Relaxed point defects in NSc2 (I4/m)

Each is one defect in a periodic cell, named by the atoms that it adds and removes. Nearby atoms may have rearranged, and its site needn't be the most stable one. Unless it was free, the lattice is the bulk crystal's, which may come from another functional.

One interstitial He atom (HeN16Sc32), relaxed in r2SCAN with the lattice free:
49
Lattice="5.59 -5.7467 -4.8451 -5.5995 -5.7598 -4.8447 -5.5892 5.7465 -8.0746" pbc="T T T"
Sc -3.59 -7.445 -14.504
Sc -4.001 -3.475 -14.505
N -2.131 -7.461 -12.887
Sc -1.876 -5.199 -12.888
Sc -1.699 -2.169 -12.889
N -3.891 -1.983 -12.888
Sc -9.178 -1.707 -12.887
Sc -6.123 -1.706 -12.889
He -10.969 0.008 -12.884
Sc -0.535 -7.455 -11.27
Sc -3.601 -7.431 -11.277
Sc 0.442 -3.913 -11.278
N -1.799 -3.649 -11.273
Sc -3.999 -3.48 -11.271
N -7.718 -1.717 -11.273
Sc -3.804 -0.428 -11.275
Sc -7.464 0.553 -11.273
N -3.559 1.845 -11.272
N -2.144 -7.447 -9.66
Sc -1.876 -5.19 -9.657
Sc -1.687 -2.147 -9.662
N -3.888 -1.979 -9.661
Sc -6.12 -1.707 -9.658
Sc -5.149 1.833 -9.653
Sc -2.087 1.819 -9.665
N -7.392 2.096 -9.66
N 1.705 -7.72 -8.042
Sc -0.536 -7.452 -8.047
Sc -3.601 -7.432 -8.041
Sc 0.44 -3.914 -8.045
N -1.792 -3.637 -8.042
Sc -3.992 -3.471 -8.043
Sc -3.805 -0.429 -8.044
N -3.541 1.829 -8.043
N -2.131 -7.459 -6.43
Sc 1.785 -6.172 -6.428
Sc -1.874 -5.19 -6.43
N 2.031 -3.902 -6.43
Sc -1.684 -2.141 -6.429
N -3.883 -1.972 -6.428
Sc -2.084 1.814 -6.428
Sc 0.436 -3.913 -4.813
Sc 3.482 -3.904 -4.814
N -1.792 -3.637 -4.814
Sc -3.988 -3.454 -4.814
Sc -3.806 -0.423 -4.812
N -3.547 1.838 -4.815
Sc -1.686 -2.146 -3.194
Sc -2.089 1.82 -3.192
